Relaxed crystal structures

BaCuOSe (Cmme), relaxed in r2SCAN:
{"group": "Cmme", "cell": {"a": 5.628, "b": 6.252, "c": 9.947}, "sites": [["Ba", "4g", 0, 0.25, 0.3574], ["Cu", "4a", 0.25, 0, 0], ["O", "4b", 0.25, 0, 0.5], ["Se", "4g", 0, 0.25, 0.87]]}

BaCuOSe (P4/nmm), no spin, relaxed in r2SCAN:
{"group": "P4/nmm", "origin": 2, "cell": {"a": 4.243, "c": 9.728}, "sites": [["Cu", "2a", 0.75, 0.25, 0], ["Ba", "2c", 0.25, 0.25, 0.3626], ["O", "2b", 0.75, 0.25, 0.5], ["Se", "2c", 0.25, 0.25, 0.8703]]}

Cu2SeS (P4/nmm), relaxed in r2SCAN:
{"group": "P4/nmm", "origin": 2, "cell": {"a": 3.753, "c": 10.594}, "sites": [["Cu", "2a", 0.75, 0.25, 0], ["S", "2c", 0.25, 0.25, 0.3759], ["Cu", "2b", 0.75, 0.25, 0.5], ["Se", "2c", 0.25, 0.25, 0.8568]]}

LaCuAsO (P4/nmm), relaxed in r2SCAN:
{"group": "P4/nmm", "origin": 2, "cell": {"a": 4.1, "c": 8.559}, "sites": [["Cu", "2a", 0.75, 0.25, 0], ["La", "2c", 0.25, 0.25, 0.3581], ["O", "2b", 0.75, 0.25, 0.5], ["As", "2c", 0.25, 0.25, 0.8483]]}

LuCuAsO (P4/nmm), relaxed in r2SCAN:
{"group": "P4/nmm", "origin": 2, "cell": {"a": 3.77, "c": 8.856}, "sites": [["Cu", "2a", 0.75, 0.25, 0], ["Lu", "2c", 0.25, 0.25, 0.3761], ["O", "2b", 0.75, 0.25, 0.5], ["As", "2c", 0.25, 0.25, 0.8247]]}

TmCuAsO (P4/nmm), relaxed in r2SCAN:
{"group": "P4/nmm", "origin": 2, "cell": {"a": 3.782, "c": 8.84}, "sites": [["Cu", "2a", 0.75, 0.25, 0], ["Tm", "2c", 0.25, 0.25, 0.3767], ["O", "2b", 0.75, 0.25, 0.5], ["As", "2c", 0.25, 0.25, 0.8256]]}

HoCuAsO (P4/nmm), relaxed in r2SCAN:
{"group": "P4/nmm", "origin": 2, "cell": {"a": 3.837, "c": 8.714}, "sites": [["Cu", "2a", 0.75, 0.25, 0], ["Ho", "2c", 0.25, 0.25, 0.3733], ["O", "2b", 0.75, 0.25, 0.5], ["As", "2c", 0.25, 0.25, 0.8289]]}

PbCuOSe (P4/nmm), relaxed in r2SCAN:
{"group": "P4/nmm", "origin": 2, "cell": {"a": 3.912, "c": 10.365}, "sites": [["Cu", "2a", 0.75, 0.25, 0], ["Pb", "2c", 0.25, 0.25, 0.382], ["O", "2b", 0.75, 0.25, 0.5], ["Se", "2c", 0.25, 0.25, 0.861]]}

PbCuOSe (P4/nmm), relaxed in PBEsol:
{"group": "P4/nmm", "origin": 2, "cell": {"a": 3.877, "c": 10.036}, "sites": [["Cu", "2a", 0.75, 0.25, 0], ["Pb", "2c", 0.25, 0.25, 0.377], ["O", "2b", 0.75, 0.25, 0.5], ["Se", "2c", 0.25, 0.25, 0.8558]]}

PbCuOTe (P4/nmm), relaxed in r2SCAN:
{"group": "P4/nmm", "origin": 2, "cell": {"a": 3.931, "c": 11.568}, "sites": [["Cu", "2a", 0.75, 0.25, 0], ["Pb", "2c", 0.25, 0.25, 0.3951], ["O", "2b", 0.75, 0.25, 0.5], ["Te", "2c", 0.25, 0.25, 0.8532]]}

PbCuOSe (I4/mmm), relaxed in r2SCAN:
{"group": "I4/mmm", "cell": {"a": 3.951, "c": 42.458}, "sites": [["Se", "4e", 0, 0, 0.0329], ["Cu", "8g", 0, 0.5, 0.066], ["Se", "4e", 0, 0, 0.4012], ["Pb", "4e", 0, 0, 0.1584], ["O", "8g", 0, 0.5, 0.1873], ["Pb", "4e", 0, 0, 0.2848]]}

PbCuOSe (P4/nmm), relaxed in r2SCAN:
{"group": "P4/nmm", "origin": 2, "cell": {"a": 3.905, "c": 21.153}, "sites": [["Se", "2c", 0.25, 0.25, 0.0592], ["Cu", "4f", 0.75, 0.25, 0.127], ["Se", "2c", 0.25, 0.25, 0.8045], ["Pb", "2c", 0.25, 0.25, 0.3134], ["O", "4f", 0.75, 0.25, 0.3722], ["Pb", "2c", 0.25, 0.25, 0.571]]}
